Relaxed surfaces of VW3 (Fm-3m)

Miller indices refer to the conventional cell with roughly a = 6.3 Å. A slab's termination, or an adsorbate's site, needn't be the most stable one. Unless it was free, the lattice is the bulk crystal's, which may come from another functional.

A (110) slab with F added as an adsorbate (FV8W24), relaxed in RPBE with the first 16 atoms held:
33
Lattice="4.4577 6.3042 0 -4.4577 6.3042 0 0 0 21.4266" pbc="T T F"
V 0 0 6.2
W 0 3.152 6.19
W -2.229 4.727 6.185
W 2.229 4.727 6.185
V 0 6.304 6.2
W -2.229 7.881 6.185
W 2.229 7.881 6.185
W 0 9.456 6.19
W 0 1.578 8.344
V -2.229 3.152 8.333
V 2.229 3.152 8.333
W 0 4.726 8.344
W -2.229 6.304 8.347
W 2.229 6.304 8.347
W 0 7.882 8.344
W 0 11.031 8.344
W -0.003 3.152 10.597
W -2.225 4.727 10.587
W 2.228 4.731 10.582
V -4.45 6.302 10.584
V 0.008 6.306 10.584
W -2.23 7.877 10.582
W 2.233 7.881 10.587
W 0.002 9.456 10.571
W -2.243 6.329 12.726
W 2.215 6.279 12.726
W 0.028 7.868 12.733
V -2.167 9.456 12.716
W 0.028 11.045 12.733
W 0.02 1.546 12.775
W 0.02 4.758 12.775
V 2.176 9.456 12.761
F -0.784 3.152 14.204

A (110) slab with F added as an adsorbate (FV8W24), relaxed in RPBE with the first 16 atoms held:
33
Lattice="4.4577 6.3042 0 -4.4577 6.3042 0 0 0 21.4266" pbc="T T F"
V 0 0 6.2
W 0 3.152 6.19
W -2.229 4.727 6.185
W 2.229 4.727 6.185
V 0 6.304 6.2
W -2.229 7.881 6.185
W 2.229 7.881 6.185
W 0 9.456 6.19
W 0 1.578 8.344
V -2.229 3.152 8.333
V 2.229 3.152 8.333
W 0 4.726 8.344
W -2.229 6.304 8.347
W 2.229 6.304 8.347
W 0 7.882 8.344
W 0 11.031 8.344
W 0.01 3.153 10.594
W -2.22 4.728 10.582
W 2.219 4.731 10.593
V -4.452 6.304 10.593
V -0.014 6.305 10.588
W -2.22 7.878 10.584
W 2.223 7.879 10.576
W -0.008 9.458 10.577
W -0.017 1.512 12.709
W -2.199 6.282 12.738
W 2.24 6.346 12.704
W -0.028 7.878 12.734
V 2.233 9.448 12.714
W 0.003 11.034 12.726
W -0.017 4.707 12.806
V -2.206 9.459 12.82
F 1.141 3.841 14.397

A (110) slab with F added as an adsorbate (FV8W24), relaxed in RPBE with the first 16 atoms held:
33
Lattice="4.4577 6.3042 0 -4.4577 6.3042 0 0 0 21.4266" pbc="T T F"
V 0 0 6.2
W 0 3.152 6.19
W -2.229 4.727 6.185
W 2.229 4.727 6.185
V 0 6.304 6.2
W -2.229 7.881 6.185
W 2.229 7.881 6.185
W 0 9.456 6.19
W 0 1.578 8.344
V -2.229 3.152 8.333
V 2.229 3.152 8.333
W 0 4.726 8.344
W -2.229 6.304 8.347
W 2.229 6.304 8.347
W 0 7.882 8.344
W 0 11.031 8.344
W 0 3.15 10.583
W -2.2 4.727 10.594
W 2.2 4.727 10.594
V 0 6.318 10.576
W -2.226 7.878 10.575
W 2.226 7.878 10.575
W 0 9.464 10.574
V 0 12.605 10.596
W 0 1.541 12.708
W -2.216 6.303 12.719
W 2.216 6.303 12.719
W 0 7.884 12.717
V -2.223 9.432 12.718
V 2.223 9.432 12.718
W 0 11.032 12.729
W 0 4.706 12.993
F 0 4.557 14.903
